Relaxed surfaces of VFeSb (P63/mmc)

Miller indices refer to the conventional cell with roughly a = 4.3 Å, c = 5.2 Å. A slab's termination, or an adsorbate's site, needn't be the most stable one. Unless it was free, the lattice is the bulk crystal's, which may come from another functional.

A (10-11) slab (8 Fe, 8 Sb and 8 V atoms, net moment 0.8 μB), relaxed in r2SCAN with the first 9 atoms held:
24
Lattice="4.4605 0 0 2.2302 6.6938 0 0 0 26.9269" pbc="T T F"
Sb 4.46 4.122 11.521
V 2.23 2.229 11.76
Sb 4.46 0.404 12.047
Fe 4.46 6.306 13.064
V 2.23 4.462 13.337
Fe 4.46 2.587 13.59
Sb 2.23 1.893 14.676
V 0 0 14.915
Sb 4.46 4.868 15.201
Sb 2.23 5.506 7.347
Fe 4.46 6.493 8.147
V 4.46 3.994 8.756
Sb 2.23 2.318 8.905
Fe 4.46 0.9 9.239
Fe 2.23 5.12 10.013
V 4.46 6.568 10.428
V 4.46 2.335 16.327
Fe 2.23 4.34 16.561
Fe 2.23 2.028 17.526
V 4.46 4.519 17.949
Sb 2.23 6.626 17.88
Fe 4.46 2.379 18.956
V 2.23 0.628 19.297
Sb 2.23 3.361 19.874

A (20-21) slab (12 Fe, 12 Sb and 12 V atoms, net moment 3.4 μB), relaxed in r2SCAN with the first 15 atoms held:
36
Lattice="4.4605 0 0 2.2302 11.5959 0 0 0 25.3213" pbc="T T F"
Sb 4.46 2.182 10.619
V 2.23 6.438 10.757
Sb 4.46 10.771 10.922
Fe 4.46 4.703 11.509
V 2.23 9.015 11.667
Fe 2.23 1.697 11.813
Sb 4.46 7.336 12.44
V 2.23 11.592 12.578
Sb 2.23 4.33 12.743
Fe 4.46 9.857 13.331
V 4.46 2.574 13.489
Fe 2.23 6.851 13.634
Sb 2.23 0.895 14.261
V 4.46 5.151 14.399
Sb 2.23 9.485 14.565
Sb 4.46 0.641 7.11
Fe 2.23 3.261 7.443
V 4.46 10.432 8.162
Fe 4.46 2.919 8.287
Sb 2.23 8.709 8.706
V 2.23 1.323 8.961
Sb 4.46 5.489 8.957
Fe 2.23 11.347 9.563
Fe 4.46 8.008 9.823
V 2.23 3.848 9.927
V 4.46 7.715 15.248
Fe 2.23 3.708 15.291
Fe 4.46 2.553 15.96
V 4.46 10.251 16.159
Sb 2.23 6.305 16.393
Fe 4.46 4.845 16.817
V 2.23 1.417 17.021
Fe 2.23 8.868 17.072
V 2.23 3.803 17.538
Sb 2.23 11.431 17.56
Sb 4.46 2.826 18.719

A (10-12) slab (10 Fe, 10 Sb and 10 V atoms, net moment 2.9 μB), relaxed in r2SCAN with the first 8 atoms held:
30
Lattice="4.4605 0 0 0 9.4643 0 0 0 24.2775" pbc="T T F"
Sb 2.23 5.018 10.304
Fe 2.23 2.881 11.743
Sb 0 7.648 11.791
V 2.23 0 12.13
V 0 4.732 12.13
Sb 0 1.864 12.535
Fe 2.23 6.562 12.486
Fe 0 9.192 13.974
Sb 0 4.107 7.247
Fe 2.23 2.663 7.359
Sb 0 7.947 7.383
Fe 2.23 9.396 7.505
V 2.23 5.97 7.703
V 0 1.376 7.902
Fe 0 6.214 9.428
Sb 2.23 1.282 9.694
Fe 0 9.231 9.73
V 2.23 7.765 9.788
V 0 3.092 9.963
Sb 2.23 4.401 13.926
V 2.23 1.539 14.328
V 0 6.273 14.351
Sb 2.23 8.079 14.72
Fe 0 3.839 15.319
Fe 2.23 5.892 16.116
V 0 8.029 16.32
Sb 0 1.424 16.48
V 2.23 3.199 16.464
Fe 2.23 0.247 16.725
Sb 0 5.427 17.41

A (10-13) slab (14 Fe, 14 Sb and 14 V atoms, net moment 1.3 μB), relaxed in r2SCAN with the first 15 atoms held:
42
Lattice="4.4605 0 0 2.2302 12.8134 0 0 0 25.9424" pbc="T T F"
Sb 4.46 7.588 11.3
V 4.46 10.483 11.4
Sb 2.23 0.599 11.575
Fe 2.23 12.222 12.07
V 4.46 2.329 12.224
Fe 4.46 5.233 12.345
Sb 2.23 4.094 12.948
V 2.23 6.989 13.048
Sb 2.23 9.919 13.223
Fe 4.46 8.729 13.718
V 4.46 11.649 13.872
Fe 2.23 1.74 13.993
Sb 4.46 0.601 14.596
V 4.46 3.495 14.696
Sb 4.46 6.425 14.871
Sb 2.23 2.153 6.592
V 4.46 0.664 7.609
Fe 4.46 3.204 7.611
Sb 2.23 7.378 8.17
V 2.23 4.553 8.268
Fe 4.46 12.47 8.595
Fe 4.46 6.214 8.926
V 4.46 9.178 8.995
Sb 2.23 11.025 9.061
Fe 2.23 2.07 9.24
V 4.46 0.969 9.863
Sb 4.46 3.868 10.021
V 2.23 5.773 10.628
Fe 2.23 8.983 10.711
Fe 2.23 5.181 15.516
V 2.23 8.164 15.478
Sb 4.46 9.941 16.101
V 2.23 0.003 16.285
Fe 2.23 11.551 16.514
Sb 2.23 2.897 16.854
Fe 4.46 1.501 17.084
V 4.46 4.786 17.125
V 2.23 9.421 17.804
Sb 2.23 6.625 17.982
Fe 4.46 8.209 18.281
Fe 4.46 10.933 18.5
Sb 2.23 12.301 18.932
